Relaxed surfaces of BiOS (I4/mmm)

Miller indices refer to the conventional cell with roughly a = 4.0 Å, c = 14.8 Å. A slab's termination, or an adsorbate's site, needn't be the most stable one. Unless it was free, the lattice is the bulk crystal's, which may come from another functional.

A (101) slab (8 Bi, 8 O and 8 S atoms), relaxed in r2SCAN+D4:
24
Lattice="3.9165 0 0 -1.9582 7.56 0 0 0 28.3579" pbc="T T F"
Bi 0 1.538 7.438
O 1.958 2.749 7.433
S 0 5.51 7.82
S 0 7.375 8.728
O 0 2.515 9.302
Bi 1.958 3.916 9.271
Bi 0 0.972 11.235
O 1.958 2.231 11.309
S 0 4.909 11.794
S 0 6.793 12.663
O 0 1.924 13.208
Bi 1.958 3.225 13.283
Bi 0 0.277 15.075
O 1.958 1.578 15.15
S 0 4.269 15.695
S 0 6.153 16.564
O 0 1.271 17.049
Bi 1.958 2.53 17.123
O 1.958 0.987 19.056
Bi 1.958 7.147 19.087
S 0 3.688 19.63
S 0 5.552 20.538
O 0 0.753 20.925
Bi 1.958 1.964 20.919

A (112) slab (10 Bi, 10 O and 10 S atoms), relaxed in r2SCAN+D4:
30
Lattice="5.5387 0 0 0 7.8095 0 0 0 26.5059" pbc="T T F"
Bi 0 3.71 7.64
S 2.769 4.882 7.799
O 1.315 2.102 8.189
O 4.224 2.102 8.189
S 2.769 6.847 8.455
Bi 0 0.414 8.909
Bi 2.769 2.674 9.779
S 0 4.035 10.274
O 1.362 0.956 10.652
O 4.177 0.956 10.652
S 0 5.935 11.01
Bi 2.769 7.092 11.402
Bi 0 1.6 12.449
S 2.769 2.901 12.929
O 1.359 7.786 13.253
O 4.18 7.786 13.253
S 2.769 4.862 13.577
Bi 0 6.162 14.057
Bi 2.769 0.671 15.104
S 0 1.827 15.496
O 1.362 6.807 15.854
O 4.177 6.807 15.854
S 0 3.727 16.232
Bi 2.769 5.089 16.727
Bi 0 7.349 17.597
S 2.769 0.915 18.051
O 1.315 5.66 18.316
O 4.224 5.66 18.316
S 2.769 2.88 18.707
Bi 0 4.052 18.866

A (102) slab (12 Bi, 12 O and 12 S atoms), relaxed in r2SCAN+D4:
36
Lattice="3.9165 0 0 0 16.5719 0 0 0 24.2893" pbc="T T F"
S 1.958 14.554 7.201
Bi 0 1.762 7.386
O 1.958 2.926 7.719
O 1.958 11.51 8.006
S 1.958 16.366 8.192
Bi 0 12.712 8.495
S 0 5.485 8.897
Bi 1.958 9.606 9.022
O 0 2.165 9.46
O 0 10.52 9.618
Bi 1.958 3.56 9.8
S 0 7.176 10.106
S 1.958 12.99 10.698
Bi 0 0.165 10.839
O 1.958 1.293 11.288
O 1.958 9.64 11.285
S 1.958 14.667 11.893
Bi 0 10.801 11.975
Bi 1.958 7.578 12.314
S 0 3.712 12.397
O 0 0.514 13.001
O 0 8.739 13.004
Bi 1.958 1.642 13.45
S 0 5.389 13.591
S 1.958 11.203 14.183
Bi 0 14.818 14.489
O 1.958 7.859 14.672
O 1.958 16.214 14.83
Bi 0 8.773 15.268
S 1.958 12.894 15.393
Bi 1.958 5.666 15.795
S 0 2.012 16.098
O 0 6.869 16.283
O 0 15.453 16.57
Bi 1.958 0.045 16.904
S 0 3.825 17.089

A (103) slab (10 Bi, 10 O and 10 S atoms), relaxed in r2SCAN+D4:
30
Lattice="3.9165 0 0 -1.9582 9.3718 0 0 0 28.1916" pbc="T T F"
S 0 2.326 7.367
O 1.958 8.544 7.397
Bi 1.958 6.47 8.02
Bi 1.958 0.264 8.125
S 0 3.941 8.669
O 0 7.239 8.807
O 1.958 6.109 10.25
S 0 0.077 10.347
Bi 1.958 3.852 10.908
Bi 0 7.04 11.121
S 0 1.603 11.728
O 0 4.891 11.766
O 1.958 3.616 13.327
S 1.958 6.887 13.456
Bi 1.958 1.439 14.084
Bi 0 4.581 14.108
S 1.958 8.505 14.735
O 0 2.404 14.865
O 1.958 1.129 16.426
S 1.958 4.417 16.464
Bi 0 8.352 17.07
Bi 0 2.168 17.284
S 1.958 5.943 17.844
O 1.958 9.283 17.942
O 0 8.153 19.384
S 1.958 2.079 19.522
Bi 0 5.757 20.067
Bi 1.958 8.922 20.172
S 1.958 3.694 20.825
O 1.958 6.848 20.795

A (107) slab (12 Bi, 12 O and 12 S atoms), relaxed in r2SCAN+D4 with the first 15 atoms held:
36
Lattice="3.9165 0 0 -1.9582 15.5311 0 0 0 25.258" pbc="T T F"
Bi 0 5.747 10.663
S 1.958 8.109 10.932
S 1.958 12.536 10.913
Bi 0 14.898 11.182
O 1.958 1.693 11.383
O 1.958 15.496 12.304
Bi 0 2.29 12.504
S 1.958 4.653 12.774
S 1.958 9.079 12.754
Bi 0 11.442 13.024
O 0 13.767 13.224
O 1.958 12.039 14.145
Bi 1.958 14.365 14.345
S 1.958 1.196 14.615
S 1.958 5.623 14.595
S 0 3.964 7.218
Bi 1.958 5.902 7.494
O 1.958 8.513 7.683
S 1.958 14.016 7.79
O 0 6.807 8.65
Bi 0 8.944 8.649
S 1.958 12.121 8.927
S 0 0.067 9.044
Bi 1.958 2.833 9.308
O 1.958 5.108 9.566
O 0 3.379 10.445
Bi 0 8.132 14.944
O 0 10.32 15.039
O 1.958 8.424 16.135
Bi 1.958 11.336 16.207
S 1.958 2.249 16.403
Bi 0 4.389 16.452
S 0 13.152 16.583
O 0 6.864 16.994
O 1.958 5.07 17.648
Bi 1.958 7.155 17.913

A (001) slab (16 Bi, 16 O and 16 S atoms), relaxed in r2SCAN+D4 with the first 20 atoms held:
48
Lattice="7.8329 0 0 3.9165 7.8329 0 0 0 29.0639" pbc="T T F"
S 1.958 1.958 12.468
S 5.875 1.958 12.468
S 5.875 5.875 12.468
S 9.791 5.875 12.468
S 1.958 1.958 14.532
S 5.875 1.958 14.532
S 5.875 5.875 14.532
S 9.791 5.875 14.532
Bi 0 0 15.881
Bi 3.916 0 15.881
Bi 3.916 3.916 15.881
Bi 7.833 3.916 15.881
O 1.958 0 17.151
O 5.875 0 17.151
O 3.916 1.958 17.151
O 7.833 1.958 17.151
O 1.958 3.916 17.151
O 5.875 3.916 17.151
O 3.916 5.875 17.151
O 7.833 5.875 17.151
S 3.917 0.19 7.195
S 7.833 0.19 7.195
Bi 1.958 1.614 8.418
Bi 5.875 1.615 8.419
Bi 5.875 5.948 8.667
Bi 9.791 5.948 8.667
O 5.875 4.06 9.817
O 9.791 4.061 9.818
O 3.916 5.9 9.786
O 7.833 5.9 9.786
O 3.916 1.932 9.908
O 7.833 1.932 9.908
O 5.875 7.792 9.878
O 9.791 7.792 9.879
Bi 3.916 3.905 11.023
Bi 7.833 3.905 11.023
Bi 3.916 0.086 11.222
Bi 7.833 0.086 11.222
Bi 1.958 2.042 18.364
Bi 9.791 5.809 18.378
Bi 5.875 2.138 18.549
Bi 5.875 5.573 18.63
S 4.012 3.907 19.752
S 7.738 3.907 19.752
S 8.012 7.824 20.188
S 11.571 7.824 20.188
S 4.82 0.055 21.999
S 6.929 0.055 21.999
